Relaxed structures from a DFT study of a vacancy of B beside a vacancy of N in free-standing monolayer h-BN

They can include metastable forms and reference structures, such as a clean host or a free molecule. Learned potentials proposed many of the starting structures, and made any amorphous part.

A slab (80 B and 80 N atoms, charge +2, net moment 2 μB), relaxed in r2SCAN+rVV10:
160
Lattice="22.4948 0 0 -11.2474 19.4811 0 0 0 16" pbc="T T F"
B 12.495 -0.002 7.927
N 10.001 1.441 7.95
N 12.495 1.441 7.926
N 14.989 1.441 7.938
B 11.248 2.164 7.934
B 13.736 2.165 7.928
N 11.248 3.607 7.931
N 13.743 3.607 7.923
B 10.002 4.331 7.945
B 12.493 4.332 7.921
B 14.981 4.335 7.931
N 10.001 5.772 7.937
N 12.496 5.772 7.914
N 14.991 5.774 7.923
B 11.248 6.494 7.92
B 13.739 6.497 7.913
B 16.23 6.504 7.934
N 8.752 7.937 7.942
N 11.248 7.936 7.914
N 13.744 7.937 7.908
N 16.241 7.939 7.925
B 10 8.657 7.925
B 12.496 8.659 7.909
B 14.99 8.661 7.913
B 17.484 8.668 7.936
N -5.002 10.104 7.928
N 7.501 10.1 7.943
N 9.999 10.099 7.923
N 12.497 10.099 7.911
N 14.995 10.101 7.913
B -3.753 10.826 7.935
B 6.253 10.823 7.949
B 8.75 10.82 7.933
B 11.249 10.816 7.92
B 13.745 10.82 7.915
B 16.242 10.825 7.921
N -6.249 12.264 7.928
N -3.749 12.265 7.931
N -1.249 12.266 7.937
N 1.251 12.265 7.943
N 3.75 12.265 7.944
N 6.25 12.264 7.941
N 8.748 12.26 7.937
N 11.247 12.26 7.932
N 13.747 12.26 7.928
B -5 12.985 7.934
B -2.5 12.988 7.933
B 0.001 12.988 7.935
B 2.5 12.986 7.937
B 5 12.985 7.94
B 7.5 12.98 7.942
B 9.995 12.975 7.943
B 12.5 12.979 7.941
B 14.997 12.98 7.937
N -4.997 14.426 7.946
N -2.498 14.428 7.934
N 0.001 14.429 7.927
N 2.5 14.429 7.928
N 4.998 14.425 7.937
B -3.747 15.147 7.946
B -1.25 15.15 7.931
B 3.749 15.146 7.931
B 6.246 15.139 7.948
B 1.25 15.151 7.925
N -1.249 16.593 7.934
N 1.25 16.593 7.923
N 3.75 16.592 7.932
B 0.001 17.314 7.929
B 2.496 17.313 7.927
B 4.995 17.307 7.947
N 0.001 18.758 7.931
N 2.499 18.757 7.928
B -1.248 19.479 7.947
B 3.743 19.476 7.938
N 7.507 1.441 7.999
N 17.478 1.435 7.981
N 19.966 1.408 8.04
B 6.277 2.167 8.028
B 8.759 2.165 7.973
B 16.219 2.167 7.955
B 18.674 2.173 8.008
N 6.26 3.61 8.027
N 8.753 3.608 7.971
N 16.237 3.608 7.951
N 18.731 3.613 8.004
B 5.034 4.346 8.045
B 7.515 4.334 7.994
B 17.463 4.345 7.971
B 19.934 4.385 8.023
N -2.508 5.792 8.009
N 0 5.789 8.045
N 5.01 5.779 8.03
N 7.505 5.774 7.983
N 17.487 5.778 7.96
B -1.26 6.525 8.018
B 1.261 6.525 8.041
B 3.777 6.518 8.033
B 6.267 6.503 7.998
B 8.756 6.497 7.953
B 18.72 6.517 7.975
N -3.756 7.945 7.959
N -1.252 7.945 7.995
N 1.253 7.945 8.015
N 3.757 7.946 8.009
N 6.255 7.94 7.98
B -2.508 8.672 7.968
B 0 8.674 7.994
B 2.509 8.672 8.001
B 5.012 8.669 7.985
B 7.507 8.661 7.954
N -2.501 10.104 7.95
N 0.001 10.104 7.969
N 2.502 10.104 7.975
N 5.003 10.104 7.964
B -1.252 10.828 7.952
B 1.252 10.829 7.962
B 3.755 10.826 7.961
N -7.497 14.424 7.959
N 7.497 14.423 7.951
N 9.995 14.418 7.963
N 12.498 14.418 7.966
B -6.245 15.143 7.965
B 8.746 15.142 7.968
B 11.249 15.13 7.98
B 13.747 15.139 7.979
N -8.746 16.58 8.012
N -6.244 16.585 7.991
N -3.747 16.591 7.961
N 6.247 16.586 7.958
N 8.746 16.582 7.99
N 11.242 16.569 8.011
B -7.495 17.294 8.019
B -4.996 17.305 7.987
B -2.497 17.313 7.952
B 7.499 17.291 7.982
B 10.005 17.312 8.016
B 12.486 17.304 8.033
N -7.491 18.744 8.049
N 7.497 18.745 7.997
N 10 18.731 8.042
N -4.996 18.753 8.008
N -2.498 18.757 7.962
N 4.998 18.754 7.953
B 8.773 19.404 8.028
B -6.239 19.46 8.04
B -3.742 19.475 7.99
B 6.239 19.461 7.977
N 2.529 1.413 8.092
N 5.019 1.437 8.055
B 3.825 2.174 8.076
B 1.621 2.366 8.087
B 20.878 2.359 8.056
N -1.24 3.644 8.056
N 1.241 3.648 8.075
N 3.766 3.616 8.072
B 0 4.388 8.061
B 2.562 4.387 8.07
N 2.51 5.794 8.055
N -9.955 18.707 8.07
B -8.766 19.414 8.072

A slab (80 B and 80 N atoms, charge +2), relaxed in r2SCAN+rVV10:
160
Lattice="22.4948 0 0 -11.2474 19.4811 0 0 0 16" pbc="T T F"
N 10.022 18.696 7.813
N 2.491 1.409 7.898
B 3.803 2.173 7.921
B 1.608 2.384 7.919
N 3.753 3.614 7.922
N 1.235 3.664 7.948
B 5.026 4.345 7.943
B 2.558 4.398 7.939
B 10.033 17.284 7.924
N 4.995 1.435 7.958
N 7.493 1.44 7.984
N 9.996 1.441 8
N 12.499 1.441 8.016
N 15.002 1.44 8.03
B 6.263 2.165 7.966
B 8.752 2.162 7.99
B 11.248 2.161 8.008
B 13.743 2.162 8.025
B 16.233 2.165 8.047
N 6.25 3.606 7.956
N 8.748 3.604 7.986
N 11.248 3.603 8.008
N 13.747 3.604 8.03
B 7.51 4.331 7.972
B 10.001 4.327 7.997
B 12.495 4.327 8.02
B 14.986 4.331 8.044
B 0 4.41 8.003
N 0 5.806 8.004
N 2.507 5.802 7.957
N 5.004 5.778 7.954
N 7.501 5.77 7.973
N 9.999 5.766 7.997
N 12.497 5.766 8.02
N 14.994 5.77 8.043
B -1.261 6.539 8.029
B 1.261 6.539 7.981
B 3.775 6.524 7.959
B 6.264 6.502 7.967
B 8.755 6.492 7.986
B 11.248 6.488 8.008
B 13.741 6.492 8.03
B 16.232 6.502 8.048
N 6.253 7.938 7.974
N 8.75 7.931 7.988
N 11.248 7.929 8.007
N 13.746 7.931 8.028
N 16.243 7.938 8.042
N -3.756 7.95 8.043
N -1.252 7.956 8.024
N 1.253 7.956 7.99
N 3.756 7.95 7.972
B -2.51 8.682 8.032
B 0 8.685 8.007
B 2.511 8.682 7.983
B 5.013 8.671 7.976
B 7.506 8.657 7.981
B 10 8.65 7.997
B 12.496 8.65 8.016
B 14.989 8.657 8.033
B 17.483 8.671 8.04
N -5.003 10.106 8.033
N -2.503 10.112 8.026
N 0 10.114 8.009
N 2.503 10.112 7.99
N 5.003 10.106 7.982
N 7.5 10.096 7.984
N 9.998 10.09 7.997
N 12.497 10.09 8.014
N 14.995 10.096 8.029
B -3.756 10.833 8.029
B -1.253 10.838 8.017
B 1.253 10.838 8
B 3.757 10.833 7.987
B 6.255 10.824 7.983
B 8.751 10.812 7.988
B 11.248 10.806 8.004
B 13.745 10.812 8.022
B 16.24 10.824 8.031
N 11.248 12.247 8.002
N -6.252 12.264 8.029
N -3.752 12.271 8.024
N -1.251 12.274 8.015
N 1.251 12.274 8.003
N 3.753 12.271 7.992
N 6.252 12.264 7.982
N 8.748 12.252 7.984
N 13.747 12.252 8.022
B -5.004 12.988 8.025
B -2.503 12.994 8.018
B 0 12.996 8.009
B 2.503 12.994 7.998
B 5.005 12.988 7.988
B 7.503 12.977 7.981
B 9.997 12.961 7.991
B 12.498 12.961 8.012
B 14.992 12.977 8.027
N -7.503 14.422 8.019
N -5.005 14.431 8.02
N -2.503 14.435 8.014
N 0 14.437 8.009
N 2.504 14.435 8.002
N 5.005 14.431 7.991
N 7.504 14.422 7.985
N 9.997 14.402 7.983
N 12.498 14.402 8.016
B -6.255 15.143 8.02
B 6.256 15.143 7.988
B 8.758 15.129 7.977
B 11.248 15.104 7.999
B 13.738 15.129 8.024
B -3.755 15.151 8.014
B -1.252 15.156 8.01
B 1.252 15.156 8.006
B 3.755 15.151 7.999
N 11.248 16.537 7.998
N -8.759 16.577 8.048
N -6.262 16.59 8.016
N -3.759 16.597 8.007
N -1.253 16.599 8.008
N 1.254 16.599 8.007
N 3.76 16.597 8.005
N 6.263 16.59 7.991
N 8.76 16.577 7.952
B -7.516 17.292 8.024
B -5.01 17.308 8.005
B -2.504 17.316 8.006
B 0 17.317 8.008
B 2.505 17.316 8.008
B 5.01 17.308 8.005
B 7.517 17.292 7.98
N -7.541 18.746 7.987
N 7.541 18.746 8.018
N -5.022 18.757 7.997
N -2.51 18.76 8
N 0 18.761 8.008
N 2.51 18.76 8.014
N 5.023 18.757 8.014
B -8.824 19.415 7.988
B 8.824 19.416 8.016
B -6.27 19.462 7.987
B -3.758 19.476 7.993
B -1.253 19.479 8.001
B 1.253 19.479 8.014
B 3.758 19.476 8.02
B 6.27 19.462 8.023
N 17.5 1.435 8.052
N 20.004 1.409 8.108
B 18.692 2.173 8.088
B 20.888 2.384 8.085
N 16.246 3.606 8.058
N 18.743 3.614 8.088
N -1.234 3.664 8.057
B 17.469 4.345 8.069
B 19.937 4.398 8.07
N -2.507 5.802 8.053
N 17.491 5.778 8.06
B 18.72 6.524 8.054
B 12.462 17.284 8.074
N -10.023 18.696 8.187

A slab (80 B and 80 N atoms), relaxed in r2SCAN+rVV10:
160
Lattice="22.4948 0 0 -11.2474 19.4811 0 0 0 16" pbc="T T F"
N 8.744 12.218 7.938
N 11.248 12.201 7.932
B 9.996 12.916 7.927
B 12.5 12.916 7.939
B 7.511 12.97 7.949
N 9.996 14.347 7.919
N 12.499 14.347 7.931
N 7.525 14.417 7.948
B 11.248 15.028 7.922
B 8.783 15.117 7.936
N 11.248 16.433 7.93
N 8.82 16.566 7.95
B 2.136 0.016 8.005
B 4.804 0.001 8.009
B 7.399 0.001 8.011
B 9.967 0.001 8.011
B 12.529 0.001 8.01
B 15.097 0.001 8.008
B 17.691 0.001 8.006
B 20.359 0.016 8.002
N 4.829 1.442 8.015
N 7.408 1.439 8.012
N 9.969 1.439 8.012
N 12.526 1.439 8.013
N 15.088 1.439 8.015
N 17.667 1.442 8.019
N 2.2 1.466 8.021
N 20.296 1.466 8.024
B 6.13 2.145 8.015
B 8.693 2.144 8.012
B 11.248 2.144 8.012
B 13.803 2.144 8.016
B 16.365 2.145 8.022
B 3.55 2.155 8.023
B 18.945 2.155 8.03
B -0.957 2.268 8.04
B 0.957 2.268 8.036
N 3.662 3.602 8.032
N 6.179 3.588 8.016
N 8.711 3.584 8.01
N 11.248 3.583 8.011
N 13.784 3.584 8.018
N 16.316 3.588 8.03
N 18.834 3.602 8.046
B 4.933 4.313 8.025
B 7.451 4.3 8.011
B 9.981 4.295 8.007
B 12.514 4.295 8.012
B 15.044 4.3 8.025
B 17.562 4.313 8.042
B 2.455 4.371 8.049
N 7.469 5.743 8.005
N 9.987 5.736 8
N 12.509 5.736 8.007
N 15.026 5.743 8.025
N 4.963 5.762 8.025
N 17.532 5.762 8.049
B 3.733 6.517 8.04
B 6.222 6.474 8.011
B 8.731 6.457 7.996
B 11.248 6.451 7.997
B 13.765 6.457 8.012
B 16.273 6.474 8.036
N 6.233 7.92 8.002
N 8.737 7.899 7.983
N 11.248 7.892 7.983
N 13.759 7.899 8.002
N 16.262 7.92 8.032
N 3.742 7.961 8.035
B 7.488 8.63 7.984
B 9.993 8.612 7.973
B 12.502 8.612 7.984
B 15.007 8.63 8.012
B -4.994 8.667 8.044
B 2.504 8.705 8.046
B 4.995 8.667 8.012
N -4.998 10.111 8.035
N 2.504 10.145 8.035
N 4.999 10.111 8.001
N 7.491 10.073 7.97
N 9.994 10.052 7.955
N 12.502 10.052 7.967
N 15.004 10.073 8
B 6.252 10.819 7.979
B 8.744 10.779 7.953
B 11.248 10.765 7.95
B 13.751 10.779 7.976
B 16.243 10.819 8.012
B -3.757 10.854 8.042
B 1.254 10.872 8.042
B 3.758 10.854 8.013
N 13.752 12.218 7.962
N -6.257 12.264 8.002
N -3.762 12.298 8.031
N -1.255 12.313 8.04
N 1.256 12.313 8.029
N 3.762 12.298 8.003
N 6.257 12.264 7.969
B -5.018 13.009 8.014
B -2.513 13.027 8.031
B 0 13.033 8.03
B 2.513 13.027 8.013
B 5.019 13.009 7.983
B 14.984 12.97 7.979
N -7.525 14.417 7.975
N -5.034 14.456 8.008
N -2.521 14.47 8.022
N 0 14.474 8.02
N 2.521 14.47 8.006
N 5.034 14.456 7.981
B 13.713 15.117 7.956
B -6.296 15.17 7.994
B -3.785 15.184 8.014
B -1.263 15.188 8.019
B 1.263 15.188 8.011
B 3.785 15.184 7.994
B 6.296 15.17 7.968
N -8.819 16.566 7.968
N -6.335 16.62 7.998
N -3.807 16.627 8.011
N -1.269 16.63 8.013
N 1.27 16.63 8.008
N 3.808 16.627 7.997
N 6.336 16.62 7.979
B 10.097 17.236 7.952
B 12.398 17.236 7.961
B -7.614 17.332 7.99
B -5.083 17.338 8.006
B -2.543 17.339 8.012
B 0 17.339 8.01
B 2.543 17.339 8.004
B 5.084 17.338 7.993
B 7.615 17.332 7.975
N -10.371 18.651 7.99
N 10.372 18.652 7.985
N -7.75 18.78 8.002
N -5.136 18.78 8.009
N -2.561 18.778 8.011
N 0 18.778 8.01
N 2.562 18.778 8.007
N 5.137 18.78 8.002
N 7.751 18.78 7.995
N -1.199 3.688 8.064
N 1.2 3.688 8.056
B -2.454 4.371 8.063
B 0 4.455 8.07
N -2.48 5.815 8.074
N 2.48 5.815 8.057
N 0 5.871 8.081
B -3.732 6.516 8.063
B -1.252 6.566 8.08
B 1.252 6.566 8.07
N -3.742 7.961 8.062
N -1.251 8 8.078
N 1.252 8 8.067
B -2.503 8.705 8.067
B 0 8.718 8.069
N -2.503 10.145 8.057
N 0 10.157 8.058
B -1.254 10.872 8.053

A slab (80 B and 80 N atoms, charge +1, net moment 1 μB), relaxed in r2SCAN+rVV10:
160
Lattice="22.4948 0 0 -11.2474 19.4811 0 0 0 16" pbc="T T F"
N 9.945 18.67 7.79
N 3.731 3.61 7.934
N 6.235 3.605 7.948
B 4.999 4.335 7.936
B 2.517 4.368 7.946
N 2.498 5.792 7.949
N 4.993 5.773 7.931
N 7.494 5.767 7.944
B 3.758 6.512 7.938
B 6.251 6.494 7.934
N 3.75 7.946 7.94
N 6.247 7.934 7.931
B 5.004 8.665 7.933
B 7.5 8.652 7.938
N 5 10.104 7.932
N 7.497 10.093 7.934
B 3.753 10.832 7.944
B 6.251 10.82 7.929
B 8.748 10.808 7.947
N 8.746 12.249 7.939
N 3.752 12.272 7.943
N 6.25 12.262 7.924
B 5.003 12.989 7.93
B 7.5 12.975 7.924
N 5.005 14.433 7.928
N 7.501 14.42 7.916
B 6.255 15.148 7.92
B 8.753 15.125 7.92
B 3.755 15.157 7.947
N 6.263 16.596 7.924
N 8.754 16.573 7.905
B 5.011 17.317 7.944
B 7.514 17.306 7.915
B 10.026 17.263 7.917
N 7.533 18.761 7.936
B 8.796 19.473 7.942
B 7.484 0 8.012
B 9.993 0.001 8.004
B 12.502 0.001 7.994
B 15.01 0.001 7.982
B 17.52 -0.002 7.963
N 2.426 1.443 7.96
N 4.964 1.445 7.98
N 7.48 1.444 7.989
N 9.992 1.443 7.995
N 12.503 1.443 8
N 15.014 1.444 8.001
N 17.529 1.446 8.003
N 20.064 1.446 8.018
B 3.734 2.172 7.952
B 6.234 2.165 7.972
B 8.74 2.162 7.985
B 11.247 2.162 7.997
B 13.754 2.163 8.007
B 16.26 2.165 8.015
B 18.759 2.175 8.028
B 1.317 2.271 7.967
B 21.178 2.27 8.01
N -1.234 3.649 8.022
N 1.232 3.649 7.963
N 8.741 3.603 7.971
N 11.247 3.603 7.996
N 13.753 3.604 8.02
N 16.258 3.606 8.039
N 18.762 3.612 8.05
B 7.495 4.327 7.954
B 9.996 4.324 7.981
B 12.498 4.324 8.011
B 14.998 4.327 8.037
B -2.518 4.368 8.043
B -0.001 4.396 7.994
N -2.499 5.792 8.049
N 0 5.806 7.999
N 9.996 5.764 7.976
N 12.498 5.764 8.015
N 15 5.767 8.048
B -1.257 6.528 8.028
B 1.256 6.528 7.975
B 8.748 6.487 7.957
B 11.247 6.485 7.996
B 13.746 6.487 8.035
N 8.746 7.927 7.953
N 11.247 7.925 7.996
N 13.748 7.927 8.041
N -1.251 7.956 8.03
N 1.251 7.956 7.979
B 9.998 8.646 7.973
B 12.497 8.646 8.021
B 0 8.681 8.006
B 2.505 8.677 7.959
N 0 10.115 8.008
N 2.501 10.113 7.961
N 9.997 10.087 7.97
N 12.498 10.086 8.024
B -1.251 10.837 8.031
B 1.252 10.837 7.984
B 11.247 10.803 7.997
B 13.747 10.808 8.049
N 11.248 12.244 7.997
N -1.25 12.276 8.031
N 1.251 12.277 7.984
B -2.502 12.996 8.049
B 0.001 12.999 8.008
B 2.503 12.996 7.963
B 9.997 12.959 7.961
B 12.498 12.959 8.032
N -2.503 14.438 8.047
N 0.001 14.44 8.007
N 2.504 14.439 7.964
N 9.997 14.4 7.95
N 12.499 14.4 8.042
B 11.248 15.102 7.995
B -1.251 15.16 8.025
B 1.252 15.16 7.985
N 11.248 16.538 7.994
N -3.759 16.601 8.05
N -1.253 16.603 8.02
N 1.254 16.603 7.987
N 3.76 16.601 7.953
B -2.506 17.32 8.029
B 0 17.321 8.003
B 2.506 17.321 7.973
N -5.023 18.763 8.031
N -2.511 18.764 8.016
N 0 18.764 8.001
N 2.511 18.765 7.983
N 5.023 18.764 7.961
B -8.798 19.467 8.045
B -6.273 19.478 8.023
B 17.494 4.336 8.052
N 17.5 5.774 8.063
B -3.758 6.512 8.061
B 16.243 6.495 8.061
N -3.75 7.946 8.065
N 16.248 7.934 8.067
B -5.004 8.665 8.07
B -2.505 8.677 8.051
B 14.995 8.652 8.058
N -4.999 10.103 8.073
N -2.501 10.112 8.052
N 14.998 10.092 8.064
B -3.753 10.831 8.065
B 16.244 10.82 8.073
N 13.749 12.249 8.056
N -6.249 12.261 8.077
N -3.751 12.272 8.066
B -5.002 12.989 8.075
B 14.996 12.974 8.073
N -7.499 14.418 8.08
N -5.003 14.432 8.075
B -6.254 15.147 8.078
B 13.744 15.122 8.073
B -3.754 15.156 8.059
N -8.75 16.569 8.085
N -6.261 16.595 8.071
B -7.512 17.304 8.075
B -5.01 17.316 8.052
B 12.473 17.257 8.076
N -7.532 18.759 8.05
N -9.939 18.661 8.21

A slab (80 B and 80 N atoms, charge +1, net moment 3 μB), relaxed in r2SCAN+rVV10:
160
Lattice="22.4948 0 0 -11.2474 19.4811 0 0 0 16" pbc="T T F"
N 9.883 18.665 7.576
N 8.744 16.575 7.849
B 10.011 17.275 7.845
B 8.757 19.461 7.837
N 4.997 5.772 7.948
B 3.759 6.507 7.947
N 3.751 7.942 7.945
N 6.249 7.934 7.945
B 5.004 8.663 7.939
N 5 10.102 7.934
N 7.499 10.096 7.944
B 3.753 10.828 7.945
B 6.251 10.82 7.93
N 3.75 12.268 7.941
N 6.249 12.262 7.916
N 8.748 12.257 7.939
B 5.001 12.986 7.921
B 7.499 12.977 7.912
N 5.001 14.43 7.913
N 7.498 14.421 7.888
N 9.999 14.415 7.939
B 6.25 15.145 7.892
B 8.749 15.129 7.886
B 3.751 15.153 7.94
N 3.753 16.597 7.946
N 6.252 16.593 7.887
B 5 17.315 7.924
B 7.498 17.304 7.857
N 5.006 18.762 7.948
N 7.499 18.758 7.872
B 6.25 19.478 7.936
B 9.997 0.001 8.044
B 12.499 0.001 8.02
B 14.999 0.001 7.986
N 2.442 1.436 8.025
N 4.977 1.445 8.032
N 7.488 1.444 8.035
N 9.995 1.444 8.036
N 12.501 1.444 8.03
N 15.008 1.444 8.014
N 17.519 1.444 7.993
N 20.053 1.435 7.979
B 3.745 2.169 7.997
B 6.243 2.166 8.015
B 8.745 2.165 8.027
B 11.248 2.164 8.035
B 13.75 2.164 8.033
B 16.253 2.166 8.024
B 18.751 2.169 8.019
B 1.326 2.258 8.007
B 21.169 2.258 7.992
N -1.236 3.637 8.018
N 1.236 3.638 7.981
N 3.737 3.607 7.96
N 6.241 3.607 7.982
N 8.744 3.606 8.011
N 11.248 3.606 8.037
B 5.004 4.334 7.961
B 7.5 4.329 7.988
B 9.998 4.327 8.022
B -2.519 4.36 8.048
B 0 4.383 8.001
B 2.52 4.361 7.963
N 0 5.795 8.005
N 2.5 5.785 7.958
N 7.497 5.769 7.973
N 9.997 5.768 8.016
B -1.256 6.52 8.038
B 1.257 6.52 7.981
B 6.253 6.495 7.954
B 8.75 6.491 7.99
B 11.248 6.49 8.039
N -1.251 7.948 8.047
N 1.251 7.948 7.986
N 8.748 7.932 7.981
N 11.248 7.931 8.039
B 0 8.674 8.019
B 2.505 8.671 7.964
B 7.501 8.655 7.956
B 9.999 8.652 8.006
N 0 10.109 8.026
N 2.501 10.107 7.966
N 9.998 10.093 7.997
B 1.251 10.831 7.996
B 8.75 10.814 7.959
B 11.248 10.812 8.033
N 1.25 12.271 7.999
N 11.248 12.254 8.027
B 0 12.993 8.033
B 2.501 12.991 7.968
B 9.999 12.971 7.967
N 0 14.435 8.035
N 2.501 14.434 7.969
B 11.248 15.128 8.013
B 1.251 15.155 8.003
N 1.251 16.599 8.006
N 11.247 16.573 8.006
B 0 17.319 8.034
B 2.501 17.318 7.982
N 0 18.762 8.034
N 2.504 18.762 7.996
B 7.496 0.001 8.063
N 13.751 3.606 8.054
N 16.254 3.606 8.06
N 18.759 3.607 8.058
B 12.497 4.327 8.051
B 14.996 4.329 8.069
B 17.492 4.333 8.072
N -2.499 5.785 8.061
N 12.498 5.768 8.06
N 14.999 5.769 8.089
N 17.499 5.771 8.092
B -3.758 6.507 8.086
B 13.746 6.491 8.082
B 16.243 6.495 8.1
N -3.75 7.942 8.098
N 13.747 7.931 8.092
N 16.247 7.934 8.114
B -2.504 8.671 8.079
B 12.497 8.652 8.069
B 14.994 8.655 8.111
B 17.491 8.663 8.115
N -4.999 10.102 8.126
N -2.5 10.107 8.088
N 12.497 10.093 8.073
N 14.997 10.096 8.122
B -3.752 10.828 8.114
B -1.251 10.831 8.061
B 13.746 10.814 8.105
B 16.244 10.82 8.133
N -6.248 12.262 8.143
N -3.75 12.268 8.121
N -1.25 12.271 8.066
N 13.747 12.257 8.116
B -5 12.986 8.138
B -2.5 12.991 8.096
B 12.496 12.972 8.08
B 14.996 12.977 8.14
N -5 14.43 8.141
N -2.5 14.434 8.097
N 12.496 14.416 8.094
B 13.746 15.129 8.144
B -3.75 15.153 8.118
B -1.25 15.155 8.065
N -6.251 16.593 8.148
N -3.752 16.597 8.109
N -1.251 16.599 8.061
B -5 17.315 8.118
B -2.5 17.318 8.079
N -7.499 18.759 8.144
N -5.006 18.762 8.091
N -2.503 18.762 8.063
B -6.25 19.479 8.09
N -7.498 14.421 8.153
B -6.249 15.145 8.151
N -8.744 16.576 8.169
B -7.498 17.305 8.165
B 12.484 17.276 8.164
B -8.757 19.462 8.169
N -9.884 18.666 8.424

A slab (80 B and 80 N atoms, charge +1, net moment 1 μB), relaxed in r2SCAN+rVV10:
160
Lattice="22.4948 0 0 -11.2474 19.4811 0 0 0 16" pbc="T T F"
B 2.361 0.03 7.988
B 4.913 0.008 7.992
B 7.451 0.005 7.99
B 9.983 0.002 7.987
B 12.511 0.003 7.985
B 15.044 0.005 7.983
B 17.581 0.006 7.983
B 20.133 0.029 7.983
N 4.894 1.45 7.996
N 7.445 1.444 7.994
N 9.981 1.443 7.991
N 12.514 1.443 7.988
N 15.051 1.444 7.986
N 17.603 1.449 7.986
N 2.293 1.473 7.995
N 20.204 1.472 7.988
B -1.001 2.226 7.993
B 1.005 2.227 7.997
B 3.616 2.168 7.999
B 6.176 2.157 7.999
B 8.714 2.155 7.996
B 11.248 2.156 7.993
B 13.781 2.155 7.989
B 16.318 2.158 7.988
B 18.881 2.168 7.989
N 3.694 3.608 8.007
N 6.207 3.599 8.007
N 8.726 3.596 8.004
N 11.248 3.595 8
N 13.77 3.596 7.996
N 16.29 3.599 7.993
N 18.802 3.608 7.995
N -1.209 3.654 7.999
N 1.211 3.654 8.004
B 4.958 4.321 8.011
B 7.471 4.314 8.009
B 9.989 4.31 8.006
B 12.506 4.31 8.001
B 15.025 4.314 7.998
B 17.537 4.321 7.997
B -2.468 4.352 8
B 0.001 4.417 8.006
B 2.469 4.352 8.01
N -2.484 5.796 8.006
N 0 5.837 8.012
N 2.485 5.796 8.017
N 4.977 5.767 8.018
N 7.481 5.756 8.016
N 9.992 5.752 8.013
N 12.504 5.752 8.008
N 15.015 5.756 8.004
N 17.519 5.766 8.003
B -3.737 6.507 8.006
B -1.25 6.539 8.011
B 1.251 6.539 8.017
B 3.738 6.507 8.02
B 6.233 6.481 8.02
B 8.737 6.471 8.017
B 11.248 6.469 8.013
B 13.758 6.471 8.009
B 16.262 6.482 8.006
N -3.743 7.949 8.01
N 3.744 7.949 8.023
N 6.239 7.926 8.023
N 8.741 7.914 8.02
N 11.248 7.91 8.017
N 13.755 7.914 8.014
N 16.257 7.926 8.011
N -1.25 7.975 8.015
N 1.251 7.975 8.02
B 7.492 8.64 8.021
B 9.996 8.628 8.019
B 12.5 8.629 8.016
B 15.004 8.64 8.013
B -4.994 8.66 8.011
B -2.502 8.685 8.013
B 0.001 8.695 8.018
B 2.503 8.684 8.022
B 4.995 8.66 8.023
N -4.996 10.104 8.011
N -2.5 10.126 8.012
N 0 10.133 8.016
N 2.501 10.126 8.019
N 4.997 10.104 8.02
N 7.493 10.082 8.019
N 9.995 10.07 8.018
N 12.501 10.07 8.017
N 15.003 10.082 8.014
B -3.752 10.84 8.01
B -1.251 10.849 8.011
B 3.753 10.839 8.017
B 6.249 10.815 8.017
B 8.744 10.793 8.017
B 11.249 10.786 8.016
B 13.751 10.793 8.014
B 16.246 10.816 8.012
B 1.251 10.85 8.015
N 8.744 12.234 8.012
N 11.248 12.225 8.012
N 13.752 12.234 8.011
N -6.248 12.259 8.009
N -3.753 12.282 8.006
N -1.252 12.292 8.005
N 1.253 12.292 8.008
N 3.754 12.282 8.01
N 6.249 12.259 8.011
B 9.997 12.939 8.009
B 12.499 12.941 8.01
B -5.005 12.995 8.004
B -2.506 13.008 8.002
B 0.001 13.013 8.003
B 2.506 13.008 8.005
B 5.006 12.995 8.006
B 7.501 12.969 8.008
B 14.995 12.97 8.008
N -7.504 14.413 8.003
N -5.012 14.441 7.999
N 5.013 14.441 7.998
N 7.504 14.412 8
N 9.995 14.377 8.003
N 12.501 14.376 8.004
N -2.508 14.452 7.996
N 0.001 14.455 7.995
N 2.509 14.452 7.996
B 8.757 15.114 7.997
B 11.249 15.075 8
B 13.738 15.115 8
B -6.268 15.156 7.998
B -3.764 15.169 7.995
B -1.255 15.172 7.992
B 1.255 15.172 7.992
B 3.765 15.169 7.993
B 6.268 15.155 7.995
N 11.248 16.497 7.994
N -8.765 16.558 7.993
N -6.284 16.604 7.993
N -3.775 16.612 7.99
N -1.258 16.615 7.988
N 1.259 16.615 7.986
N 3.776 16.612 7.987
N 6.285 16.604 7.988
N 8.765 16.558 7.989
B 10.04 17.237 7.987
B 12.456 17.24 7.989
B -7.545 17.322 7.992
B -5.035 17.328 7.991
B -2.52 17.33 7.988
B 0.001 17.331 7.986
B 2.52 17.329 7.985
B 5.035 17.329 7.985
B 7.546 17.321 7.986
N -10.004 18.641 7.978
N 10.007 18.641 7.977
N -7.596 18.772 7.99
N -5.061 18.772 7.99
N -2.529 18.772 7.988
N 0 18.771 7.985
N 2.53 18.772 7.983
N 5.062 18.772 7.983
N 7.597 18.772 7.983
